Relaxed crystal structures

HgS (F-43m), relaxed in PBE:
{"group": "F-43m", "cell": {"a": 5.991}, "sites": [["Hg", "4a", 0, 0, 0], ["S", "4c", 0.25, 0.25, 0.25]]}

HgS (P3221), relaxed in PBE:
{"group": "P3_221", "cell": {"a": 4.465, "c": 9.76}, "sites": [["Hg", "3a", 0.7694, 0, "2/3"], ["S", "3b", 0.4468, 0, "1/6"]]}

HgS (Fm-3m), relaxed in PBE:
{"group": "Fm-3m", "cell": {"a": 5.567}, "sites": [["Hg", "4a", 0, 0, 0], ["S", "4b", 0.5, 0.5, 0.5]]}

HgS (Pa-3), relaxed in PBE:
{"group": "Pa-3", "cell": {"a": 7.294}, "sites": [["Hg", "8c", 0.3525, 0.3525, 0.3525], ["S", "8c", 0.1464, 0.1464, 0.1464]]}

HgS (P63/mmc), relaxed in PBE:
{"group": "P6_3/mmc", "cell": {"a": 3.853, "c": 6.829}, "sites": [["S", "2a", 0, 0, 0], ["Hg", "2c", "1/3", "2/3", 0.25]]}

HgS (P6222), relaxed in PBE:
{"group": "P6_222", "cell": {"a": 4.162, "c": 9.565}, "sites": [["Hg", "3c", 0.5, 0, 0], ["S", "3d", 0.5, 0, 0.5]]}

HgS (R3m), relaxed in PBE:
{"group": "R3m", "cell": {"a": 11.645, "c": 4.026}, "sites": [["Hg", "9b", 0.8686, 0.1314, 0.7933], ["S", "9b", 0.1195, 0.8805, -0.0439]]}

CdS (R3m), relaxed in PBE:
{"group": "R3m", "cell": {"a": 11.365, "c": 3.647}, "sites": [["Cd", "9b", 0.8977, 0.1023, 0.46], ["S", "9b", 0.1057, 0.8943, -0.0326]]}
